Relaxed point defects in Ga2SiSe (I-42d)

Each is one defect in a periodic cell, named by the atoms that it adds and removes. Nearby atoms may have rearranged, and its site needn't be the most stable one. Unless it was free, the lattice is the bulk crystal's, which may come from another functional.

Ga in place of one Se atom (Ga25Se11Si12, charge +2, atomic moments summing to 0.5 μB), relaxed in r2SCAN+rVV10:
48
Lattice="2.8291 -8.4873 -5.7193 2.8291 8.4873 -5.7193 8.4873 -2.8291 5.7193" pbc="T T T"
Si 5.599 -2.868 -8.7
Ga 7.087 -1.584 -7.401
Ga 4.203 1.521 -7.377
Ga 4.263 -4.093 -7.168
Se 5.674 -5.614 -5.721
Si 2.914 -2.733 -5.747
Si 8.385 -2.735 -5.748
Ga 5.554 -0.034 -5.746
Si 2.854 2.685 -5.736
Si 8.386 2.699 -5.713
Se 5.64 5.61 -5.732
Ga 4.113 -7.059 -4.376
Ga 12.841 -4.254 -4.398
Ga 9.762 -1.35 -4.388
Ga 4.1 4.167 -4.356
Ga 7.215 -4.201 -4.272
Ga 4.128 -1.446 -4.098
Ga 7.193 1.397 -4.109
Se 5.667 -8.47 -2.95
Se 11.246 -2.833 -2.988
Si 2.839 -5.651 -2.949
Si 8.487 -5.636 -2.856
Se 11.286 2.771 -2.872
Si 8.441 5.663 -2.875
Se 5.632 -2.903 -2.771
Si 8.474 -0.11 -2.833
Si 2.791 0.012 -2.803
Se 5.596 2.822 -2.826
Ga 9.922 -10.048 -1.502
Ga 7.056 -6.932 -1.451
Ga 7.011 4.422 -1.456
Ga 4.182 -4.468 -1.399
Ga 9.901 -4.357 -1.432
Ga 1.391 -1.366 -1.426
Ga 7.067 -1.349 -1.373
Ga 9.878 1.228 -1.442
Ga 4.21 1.269 -1.369
Se 8.523 -8.47 -0.057
Si 5.672 -0.001 -0.014
Se 8.437 2.822 -0.049
Se 8.43 -2.905 0.052
Ga 10.057 -7.02 1.371
Ga 9.996 -1.477 1.438
Ga 4.387 -1.428 1.375
Ga 6.908 1.419 1.436
Ga 6.834 -4.327 1.469
Se 8.502 0.017 2.833
Si 8.492 -2.82 5.659

Si in place of one Se atom (Ga64Se31Si33, charge -2), relaxed in r2SCAN+rVV10:
128
Lattice="11.3164 11.3164 0 -11.3164 11.3164 0 0 11.3164 11.4385" pbc="T T T"
Se -2.825 2.828 0.005
Si -5.657 5.667 -0.001
Si 5.659 5.658 0
Si -5.659 11.317 0.002
Si 5.661 11.326 0.004
Se -8.493 14.14 0.012
Se -2.819 19.797 0.005
Se 2.831 19.806 0.007
Si -0.003 22.639 0.038
Ga -1.243 4.249 1.437
Ga -4.387 7.086 1.431
Ga 1.279 7.07 1.425
Ga -6.936 9.934 1.445
Ga -1.252 9.909 1.41
Ga 4.4 9.896 1.424
Ga -4.399 12.741 1.428
Ga 1.255 12.727 1.412
Ga 6.938 12.715 1.445
Ga -6.925 15.561 1.429
Ga -1.276 15.565 1.419
Ga 4.39 15.561 1.426
Ga -4.393 18.39 1.43
Ga 1.245 18.396 1.441
Ga -10.062 12.743 1.49
Ga -1.255 21.206 1.48
Se -2.832 5.662 2.858
Si -5.665 8.495 2.857
Si 0.002 8.489 2.851
Se -2.828 11.314 2.853
Se 2.825 11.311 2.852
Se 8.475 11.313 2.854
Si -5.666 14.146 2.867
Si 11.254 14.141 2.905
Si 0.001 14.153 2.85
Si 5.663 14.152 2.856
Se -8.495 16.962 2.862
Se -2.833 16.973 2.855
Se 2.829 16.968 2.857
Si -5.656 19.806 2.865
Si 0.055 19.818 2.903
Se 2.829 22.619 2.865
Ga -1.408 7.221 4.293
Ga 1.417 9.748 4.285
Ga -4.25 9.757 4.29
Ga -7.103 12.887 4.289
Ga -1.416 12.888 4.284
Ga 4.25 12.881 4.289
Ga -9.9 15.366 4.305
Ga -4.247 15.418 4.281
Ga 1.409 15.418 4.292
Ga 7.073 15.414 4.302
Ga -7.076 18.533 4.282
Ga 4.24 18.545 4.302
Ga -1.425 18.581 4.297
Ga -4.221 21.062 4.286
Ga 1.318 21.185 4.408
Ga -1.328 24.077 4.4
Si -2.831 8.49 5.719
Se -5.657 11.313 5.719
Se 0.003 11.314 5.72
Se 5.663 11.316 5.713
Si 8.509 14.148 5.669
Si -2.832 14.154 5.719
Si 2.832 14.154 5.718
Se -5.655 16.976 5.714
Se 0.001 16.976 5.722
Se 5.661 16.975 5.725
Si -8.484 19.807 5.722
Si 2.806 19.814 5.677
Si 0.001 22.642 5.72
Se 0.002 28.288 5.725
Si -2.827 19.832 5.763
Si 2.824 25.443 5.769
Ga -1.441 21.309 7.031
Ga 1.45 23.953 7.036
Ga -4.098 12.729 7.144
Ga -7.222 15.563 7.136
Ga -1.56 15.57 7.149
Ga -9.754 18.386 7.148
Ga -4.091 18.398 7.135
Ga -7.216 21.229 7.148
Ga 4.055 21.212 7.142
Ga -4.046 24.054 7.134
Ga -1.567 9.903 7.156
Ga 1.57 12.736 7.153
Ga 4.105 15.56 7.158
Ga 1.575 18.413 7.15
Ga 7.22 18.39 7.156
Ga -1.567 26.848 7.15
Si -2.813 22.577 8.531
Si 2.827 22.694 8.538
Se -5.654 14.147 8.579
Se 0 14.142 8.584
Si -2.825 16.988 8.58
Si 2.83 16.979 8.574
Se -5.665 19.802 8.579
Se 0 19.798 8.577
Se 5.655 19.799 8.582
Si -8.483 22.64 8.59
Si 8.485 22.638 8.588
Se -5.651 25.454 8.576
Se 0.011 25.465 8.575
Si -2.824 28.286 8.571
Si 2.83 28.291 8.584
Se -0.003 31.12 8.585
Ga -1.409 12.574 10.026
Ga -4.236 15.713 10.008
Ga 1.424 15.717 10.017
Ga -7.078 18.25 10.009
Ga 4.246 18.238 10.009
Ga -1.389 18.258 9.991
Ga -9.907 21.383 10.029
Ga -4.239 21.394 9.997
Ga 1.432 21.378 9.956
Ga 7.07 21.359 10.017
Ga -7.066 23.913 10.017
Ga -1.422 23.887 9.952
Ga 4.246 23.882 10
Ga -4.241 27.024 10.008
Ga 1.392 27.015 9.995
Ga -1.42 29.549 10.01
Si -0.005 16.985 11.435
Se -2.823 19.804 11.432
Se 2.836 19.806 11.433
Si 0.002 22.635 11.401
Se -2.823 25.448 11.429
Se 2.832 25.459 11.433
Si 0.005 28.294 11.437

Ga in place of one Si atom (Ga65Se32Si31, charge -1), relaxed in r2SCAN+rVV10:
128
Lattice="11.3164 11.3164 0 -11.3164 11.3164 0 0 11.3164 11.4385" pbc="T T T"
Ga 0.003 0.012 0.001
Si 5.659 5.66 0.001
Se -2.828 8.481 0
Si -5.67 11.318 0.002
Si -0.001 11.318 -0.001
Si 5.669 11.318 0.001
Se 2.833 14.142 -0.001
Se -8.47 14.158 0
Se 2.849 19.784 0.004
Ga -1.26 4.223 1.426
Ga -4.39 7.066 1.434
Ga 1.266 7.066 1.427
Ga -6.931 9.896 1.434
Ga -1.266 9.9 1.428
Ga 4.4 9.901 1.429
Ga -10.034 12.708 1.43
Ga -4.398 12.732 1.428
Ga 1.266 12.734 1.429
Ga 6.935 12.732 1.437
Ga -6.923 15.559 1.414
Ga -1.264 15.567 1.425
Ga 4.393 15.566 1.431
Ga -4.391 18.391 1.417
Ga 1.264 18.405 1.434
Ga -1.268 21.239 1.415
Si -5.655 8.486 2.858
Si 0.001 8.485 2.858
Se -2.833 11.31 2.857
Se 2.827 11.312 2.856
Si -11.291 14.146 2.859
Si 5.656 14.147 2.856
Si -5.662 14.151 2.859
Si -0.002 14.151 2.859
Se -8.487 16.967 2.857
Se -2.832 16.973 2.856
Se 2.824 16.968 2.861
Se 8.491 16.964 2.858
Si -5.65 19.803 2.861
Si -0.021 19.809 2.859
Se -2.845 22.63 2.88
Se 2.853 22.621 2.892
Ga -1.417 7.22 4.292
Ga -4.245 9.747 4.289
Ga 1.416 9.749 4.289
Ga -7.068 12.871 4.293
Ga -1.416 12.881 4.292
Ga 4.246 12.881 4.291
Ga -9.909 15.413 4.295
Ga -4.241 15.41 4.282
Ga 1.417 15.409 4.293
Ga 7.074 15.407 4.286
Ga -7.073 18.539 4.285
Ga -1.405 18.537 4.293
Ga 4.243 18.537 4.29
Ga -4.241 21.086 4.287
Ga 1.41 21.061 4.281
Ga -1.406 24.199 4.277
Si -2.829 8.493 5.721
Se 0.001 11.311 5.713
Si 2.826 14.14 5.722
Si 8.493 14.144 5.713
Si -8.482 14.151 5.719
Si -2.83 14.155 5.721
Se -5.654 16.97 5.719
Se 0.006 16.968 5.724
Se 5.66 16.966 5.717
Si -8.485 19.803 5.722
Si -2.834 19.806 5.713
Si 2.824 19.805 5.718
Se -5.654 22.629 5.715
Se 0.005 22.628 5.724
Se 5.659 22.622 5.714
Se 0 28.289 5.721
Ga -4.099 12.728 7.141
Ga -1.55 15.562 7.149
Ga 4.094 15.557 7.149
Ga -9.766 18.391 7.145
Ga 1.568 18.386 7.147
Ga 7.221 18.388 7.145
Ga -7.221 21.229 7.146
Ga -1.564 21.217 7.146
Ga 4.096 21.216 7.146
Ga -4.095 24.049 7.142
Ga 1.566 24.049 7.147
Ga -1.567 26.877 7.144
Ga -1.571 9.908 7.157
Ga 1.567 12.724 7.158
Ga -7.221 15.562 7.156
Ga -4.094 18.394 7.152
Se -0.007 8.465 8.55
Si -2.832 11.342 8.574
Se 0 14.161 8.552
Si -8.486 16.985 8.578
Si -2.833 16.972 8.577
Si 2.831 16.977 8.579
Si 8.485 16.971 8.577
Se -5.664 19.798 8.58
Se -0.001 19.796 8.579
Se 5.657 19.8 8.574
Si -8.494 22.611 8.581
Si -2.833 22.633 8.577
Si 2.833 22.635 8.579
Se -5.663 25.451 8.575
Se -0.003 25.458 8.578
Se 5.657 25.46 8.58
Ga -1.395 12.587 10.01
Ga -4.242 15.709 10.022
Ga 1.419 15.699 10.003
Ga -7.074 18.24 10.021
Ga -1.415 18.232 10.007
Ga 4.25 18.237 10.004
Ga -9.925 21.356 10.02
Ga -4.251 21.368 10.012
Ga 1.416 21.365 10.008
Ga 7.09 21.368 10.005
Ga -7.093 23.893 10.006
Ga -1.416 23.896 10.005
Ga 4.251 23.895 10.011
Ga -4.25 27.023 10.003
Ga 1.414 27.032 10.009
Ga -1.42 29.563 9.998
Si -5.658 16.977 11.437
Si 0.001 16.967 11.435
Se 2.834 19.797 11.437
Se -2.827 25.458 11.435
Se 8.474 25.471 11.437
Si -0.003 28.305 11.435
Se -2.842 31.099 11.433
